Relaxed structures: Fm-3m Pt(111) on I4/mcm TiSb2(112)

8 cells of Pt(111) on 1 of TiSb2(112), with [10-1] along [11-1]; the film is strained by −0.5% and −2.0% in the plane and +1.9% along its normal. The learned potential PET-MAD placed the film on the substrate, for up to three pairs of terminations. DFT then relaxed up to 6 Å on each side of the interface, with the rest of the substrate held and the rest of the film rigid, and the same atoms of each slab alone.

The interface (48 Pt, 20 Sb and 10 Ti atoms), relaxed in r2SCAN+rVV10:
78
Lattice="5.5371 0 0 0 9.4434 0 0 0 38.4" pbc="T T F"
Sb 3.29 2.363 6.896
Sb 1.455 5.618 7.536
Sb 1.446 8.542 7.533
Ti 4.294 4.76 7.81
Ti 4.29 9.406 7.811
Sb 0.391 2.358 8.259
Sb 4.293 7.084 9.38
Ti 0.256 0.022 10.149
Sb 3.008 0.921 10.149
Sb 3.004 3.798 10.141
Ti 0.252 4.703 10.151
Sb 1.796 7.083 10.854
Sb 0.228 2.362 11.853
Ti 1.76 0 12.607
Ti 1.76 4.722 12.607
Sb 4.529 5.648 12.607
Sb 4.529 8.517 12.607
Sb 3.284 2.364 13.348
Sb 1.705 7.081 14.345
Sb 0.431 0.9 15.008
Sb 0.439 3.831 15.03
Ti 3.25 4.731 15.092
Ti 3.25 9.432 15.057
Sb 4.775 7.074 15.929
Sb 3.239 2.358 16.724
Sb 1.929 5.669 17.602
Sb 1.935 8.613 17.58
Ti 4.73 9.387 17.617
Ti 4.727 4.767 17.663
Sb 0.613 2.356 17.916
Pt 4.677 7.55 19.698
Pt 3.311 0.44 19.805
Pt 3.316 5.177 19.848
Pt 0.524 0.407 19.916
Pt 0.504 5.172 19.921
Pt 1.927 7.489 19.939
Pt 4.637 2.838 20.019
Pt 1.951 2.803 20.113
Pt 4.696 5.939 22.224
Pt 0.531 8.279 22.237
Pt 3.321 8.281 22.227
Pt 1.932 1.178 22.316
Pt 4.688 1.192 22.269
Pt 3.319 3.586 22.334
Pt 1.93 5.936 22.277
Pt 0.54 3.577 22.354
Pt 0.55 2.002 24.611
Pt 3.325 2.006 24.601
Pt 1.94 4.383 24.603
Pt 4.708 4.381 24.606
Pt 0.553 6.734 24.576
Pt 3.333 6.734 24.569
Pt 1.939 9.08 24.574
Pt 4.706 9.084 24.561
Pt 0.558 0.453 26.875
Pt 3.327 0.453 26.875
Pt 1.943 2.814 26.875
Pt 4.711 2.814 26.875
Pt 0.558 5.175 26.875
Pt 3.327 5.175 26.875
Pt 1.943 7.535 26.875
Pt 4.711 7.535 26.875
Pt 1.945 1.237 29.169
Pt 4.714 1.237 29.169
Pt 0.561 3.597 29.169
Pt 3.33 3.597 29.169
Pt 1.945 5.958 29.169
Pt 4.714 5.958 29.169
Pt 0.561 8.319 29.169
Pt 3.33 8.319 29.169
Pt 0.562 2.025 31.503
Pt 3.331 2.025 31.503
Pt 1.946 4.386 31.503
Pt 4.715 4.386 31.503
Pt 0.562 6.747 31.503
Pt 3.331 6.747 31.503
Pt 1.946 9.108 31.503
Pt 4.715 9.108 31.503

The slab of I4/mcm TiSb2(112) alone (20 Sb and 10 Ti atoms), relaxed in r2SCAN+rVV10:
30
Lattice="5.5371 0 0 0 9.4434 0 0 0 25.6" pbc="T T F"
Sb 3.29 2.363 7.097
Sb 1.455 5.618 7.737
Sb 1.446 8.542 7.734
Ti 4.294 4.76 8.011
Ti 4.29 9.406 8.012
Sb 0.391 2.358 8.46
Sb 4.293 7.084 9.581
Sb 3.004 3.798 10.342
Ti 0.256 0.022 10.35
Sb 3.008 0.921 10.35
Ti 0.252 4.703 10.352
Sb 1.796 7.083 11.055
Sb 0.228 2.362 12.055
Ti 1.76 0 12.808
Ti 1.76 4.722 12.808
Sb 4.529 5.648 12.808
Sb 4.529 8.517 12.808
Sb 3.291 2.362 13.534
Sb 1.708 7.083 14.556
Sb 0.485 0.927 15.247
Sb 0.485 3.794 15.248
Ti 3.235 0.025 15.267
Ti 3.234 4.698 15.267
Sb 4.765 7.083 16.031
Sb 3.139 2.361 17.163
Ti 4.754 4.784 17.618
Ti 4.754 9.381 17.618
Sb 2.097 5.629 17.904
Sb 2.099 8.535 17.907
Sb 0.291 2.361 18.472

The strained slab of Fm-3m Pt(111) alone (48 Pt atoms), relaxed in r2SCAN+rVV10:
48
Lattice="5.5371 0 0 0 9.4434 0 0 0 25.6" pbc="T T F"
Pt 0.568 0.412 7.069
Pt 3.337 0.412 7.069
Pt 1.953 2.773 7.069
Pt 4.721 2.773 7.069
Pt 0.568 5.134 7.069
Pt 3.337 5.134 7.069
Pt 1.953 7.495 7.069
Pt 4.721 7.495 7.069
Pt 1.953 1.206 9.375
Pt 4.722 1.206 9.375
Pt 0.569 3.567 9.375
Pt 3.337 3.567 9.375
Pt 1.953 5.928 9.375
Pt 4.722 5.928 9.375
Pt 0.569 8.288 9.375
Pt 3.337 8.288 9.375
Pt 0.57 1.998 11.658
Pt 3.339 1.998 11.658
Pt 1.954 4.359 11.658
Pt 4.723 4.359 11.658
Pt 0.57 6.72 11.658
Pt 3.339 6.72 11.658
Pt 1.954 9.081 11.658
Pt 4.723 9.081 11.658
Pt 0.573 0.423 13.944
Pt 3.341 0.423 13.944
Pt 1.957 2.784 13.944
Pt 4.726 2.784 13.944
Pt 0.573 5.144 13.944
Pt 3.341 5.144 13.944
Pt 1.957 7.505 13.944
Pt 4.726 7.505 13.944
Pt 1.959 1.206 16.238
Pt 4.728 1.206 16.238
Pt 0.575 3.567 16.238
Pt 3.344 3.567 16.238
Pt 1.959 5.928 16.238
Pt 4.728 5.928 16.238
Pt 0.575 8.289 16.238
Pt 3.344 8.289 16.238
Pt 0.576 1.995 18.572
Pt 3.345 1.995 18.572
Pt 1.96 4.356 18.572
Pt 4.729 4.356 18.572
Pt 0.576 6.717 18.572
Pt 3.345 6.717 18.572
Pt 1.96 9.078 18.572
Pt 4.729 9.078 18.572

The interface (48 Pt, 20 Sb and 10 Ti atoms), relaxed in r2SCAN+rVV10:
78
Lattice="5.5371 0 0 0 9.4434 0 0 0 40.32" pbc="T T F"
Sb 1.684 4.616 7.391
Ti 4.495 4.641 7.76
Sb 0.044 2.223 8.128
Sb 4.509 7.08 9.068
Ti 0.26 0.048 9.948
Sb 2.996 0.853 9.903
Sb 3.052 3.728 10.029
Ti 0.27 4.645 10.045
Sb 1.841 7.092 10.495
Sb 0.253 2.337 11.714
Ti 1.77 4.754 12.418
Sb 4.536 5.654 12.441
Sb 4.502 8.521 12.383
Ti 1.743 9.414 12.419
Sb 3.306 2.361 13.169
Sb 1.702 7.107 14.125
Ti 3.232 0.029 14.864
Sb 0.482 3.783 14.857
Ti 3.239 4.733 14.878
Sb 0.49 0.872 14.961
Sb 4.759 7.161 15.609
Sb 3.201 2.321 16.635
Ti 4.758 4.761 17.191
Sb 1.988 5.8 17.251
Ti 4.763 0.007 17.476
Sb 2.008 8.715 18.011
Sb 0.67 2.288 18.214
Sb 4.698 7.129 19.023
Sb 3.43 3.809 19.421
Ti 0.693 4.742 19.532
Pt 2.092 9.202 20.703
Pt 4.887 9.263 20.765
Pt 0.716 2.141 20.921
Pt 3.482 2.029 21.239
Pt 0.749 6.899 21.155
Pt 3.465 6.948 21.304
Pt 2.087 4.524 21.599
Pt 4.852 4.522 21.599
Pt 0.7 0.518 23.272
Pt 3.458 0.477 23.444
Pt 2.053 7.644 23.533
Pt 4.861 7.658 23.565
Pt 2.078 2.813 23.66
Pt 4.856 2.809 23.667
Pt 0.698 5.272 23.8
Pt 3.468 5.296 23.811
Pt 2.069 1.259 25.87
Pt 4.847 1.256 25.877
Pt 0.69 8.41 25.864
Pt 3.457 8.396 25.888
Pt 0.694 3.632 25.977
Pt 3.46 3.631 25.979
Pt 2.074 6.068 26.001
Pt 4.851 6.058 26.007
Pt 0.695 2.094 28.233
Pt 3.464 2.094 28.233
Pt 2.079 4.455 28.233
Pt 4.848 4.455 28.233
Pt 0.695 6.816 28.233
Pt 3.464 6.816 28.233
Pt 2.079 9.177 28.233
Pt 4.848 9.177 28.233
Pt 0.698 0.517 30.527
Pt 3.466 0.517 30.527
Pt 2.082 2.878 30.527
Pt 4.85 2.878 30.527
Pt 0.698 5.239 30.527
Pt 3.466 5.239 30.527
Pt 2.082 7.6 30.527
Pt 4.85 7.6 30.527
Pt 2.083 1.306 32.861
Pt 4.851 1.306 32.861
Pt 0.699 3.666 32.861
Pt 3.467 3.666 32.861
Pt 2.083 6.027 32.861
Pt 4.851 6.027 32.861
Pt 0.699 8.388 32.861
Pt 3.467 8.388 32.861

The slab of I4/mcm TiSb2(112) alone (20 Sb and 10 Ti atoms), relaxed in r2SCAN+rVV10:
30
Lattice="5.5371 0 0 0 9.4434 0 0 0 25.6" pbc="T T F"
Sb 1.684 4.616 6.532
Ti 4.495 4.641 6.901
Sb 0.044 2.223 7.269
Sb 4.509 7.08 8.209
Sb 2.996 0.853 9.044
Ti 0.26 0.048 9.089
Sb 3.052 3.728 9.169
Ti 0.27 4.645 9.185
Sb 1.841 7.092 9.636
Sb 0.253 2.337 10.855
Sb 4.502 8.521 11.524
Ti 1.77 4.754 11.559
Sb 4.536 5.654 11.581
Ti 1.743 9.414 11.56
Sb 3.306 2.361 12.31
Sb 1.728 7.101 13.268
Ti 3.251 0.046 14.014
Sb 0.47 3.799 14.03
Ti 3.235 4.705 14.017
Sb 0.493 0.919 14.064
Sb 4.757 7.125 14.726
Sb 3.154 2.367 15.966
Ti 4.706 4.849 16.423
Sb 1.91 5.727 16.392
Sb 1.956 8.608 16.523
Ti 4.671 9.384 16.534
Sb 0.489 2.383 17.386
Sb 4.923 7.239 18.388
Ti 0.501 4.832 18.725
Sb 3.342 4.777 19.072

The interface (48 Pt, 20 Sb and 10 Ti atoms), relaxed in r2SCAN+rVV10:
78
Lattice="5.5371 0 0 0 9.4434 0 0 0 38.4" pbc="T T F"
Sb 1.532 5.572 6.954
Sb 1.523 8.592 6.951
Ti 4.372 4.785 7.278
Ti 4.369 9.379 7.276
Sb 5.509 2.358 7.711
Sb 4.329 7.084 8.843
Sb 2.989 0.929 9.535
Sb 2.985 3.789 9.527
Ti 0.246 0.027 9.569
Ti 0.243 4.698 9.572
Sb 1.812 7.083 10.293
Sb 0.231 2.362 11.287
Ti 1.76 0 12.03
Ti 1.76 4.722 12.03
Sb 4.529 5.648 12.03
Sb 4.529 8.517 12.03
Sb 3.306 2.361 12.78
Sb 1.757 7.09 13.809
Sb 0.518 3.821 14.532
Ti 3.264 4.683 14.48
Ti 3.298 0.07 14.552
Sb 0.524 0.919 14.589
Sb 4.64 7.027 14.909
Sb 3.401 2.456 16.216
Sb 2.006 8.776 17.226
Sb 2.03 5.74 17.261
Ti 4.848 4.706 17.372
Sb 1.067 2.645 17.707
Ti 4.774 0.61 17.787
Sb 4.88 7.377 17.817
Pt 3.389 6.057 19.651
Pt 4.795 3.725 19.755
Pt 0.647 6.085 19.792
Pt 3.442 1.377 19.858
Pt 2.069 3.7 19.893
Pt 2.064 8.467 19.895
Pt 0.655 1.352 19.997
Pt 4.794 8.526 20.115
Pt 0.657 4.516 22.197
Pt 3.435 4.517 22.159
Pt 4.808 6.834 22.232
Pt 2.053 6.863 22.175
Pt 2.055 2.174 22.281
Pt 4.809 2.171 22.278
Pt 0.681 9.241 22.326
Pt 3.422 9.245 22.319
Pt 2.057 5.304 24.511
Pt 4.822 5.298 24.531
Pt 2.055 0.593 24.576
Pt 4.823 0.582 24.598
Pt 0.667 2.959 24.568
Pt 3.442 2.963 24.558
Pt 0.672 7.644 24.553
Pt 3.436 7.647 24.558
Pt 0.674 1.378 26.846
Pt 3.443 1.378 26.846
Pt 2.059 3.739 26.846
Pt 4.827 3.739 26.846
Pt 0.674 6.1 26.846
Pt 3.443 6.1 26.846
Pt 2.059 8.461 26.846
Pt 4.827 8.461 26.846
Pt 2.061 2.162 29.139
Pt 4.83 2.162 29.139
Pt 0.677 4.523 29.139
Pt 3.446 4.523 29.139
Pt 2.061 6.884 29.139
Pt 4.83 6.884 29.139
Pt 0.677 9.245 29.139
Pt 3.446 9.245 29.139
Pt 2.062 0.59 31.474
Pt 4.831 0.59 31.474
Pt 0.678 2.951 31.474
Pt 3.446 2.951 31.474
Pt 2.062 5.311 31.474
Pt 4.831 5.311 31.474
Pt 0.678 7.672 31.474
Pt 3.446 7.672 31.474

The slab of I4/mcm TiSb2(112) alone (20 Sb and 10 Ti atoms), relaxed in r2SCAN+rVV10:
30
Lattice="5.5371 0 0 0 9.4434 0 0 0 25.6" pbc="T T F"
Sb 1.532 5.572 7.039
Sb 1.523 8.592 7.036
Ti 4.372 4.785 7.363
Ti 4.369 9.379 7.361
Sb 5.509 2.358 7.796
Sb 4.329 7.084 8.928
Sb 2.989 0.929 9.62
Sb 2.985 3.789 9.612
Ti 0.246 0.027 9.654
Ti 0.243 4.698 9.656
Sb 1.812 7.083 10.378
Sb 0.231 2.362 11.372
Ti 1.76 0 12.115
Ti 1.76 4.722 12.115
Sb 4.529 5.648 12.115
Sb 4.529 8.517 12.115
Sb 3.306 2.361 12.864
Sb 1.728 7.083 13.816
Ti 3.235 0.026 14.56
Sb 0.488 0.924 14.614
Sb 0.488 3.798 14.614
Ti 3.235 4.696 14.56
Sb 4.731 7.083 15.294
Sb 3.115 2.361 16.567
Ti 4.68 4.793 17.006
Ti 4.679 9.373 17.006
Sb 1.946 5.612 17.069
Sb 1.946 8.555 17.069
Sb 0.221 2.361 17.918
Sb 4.314 7.083 18.538
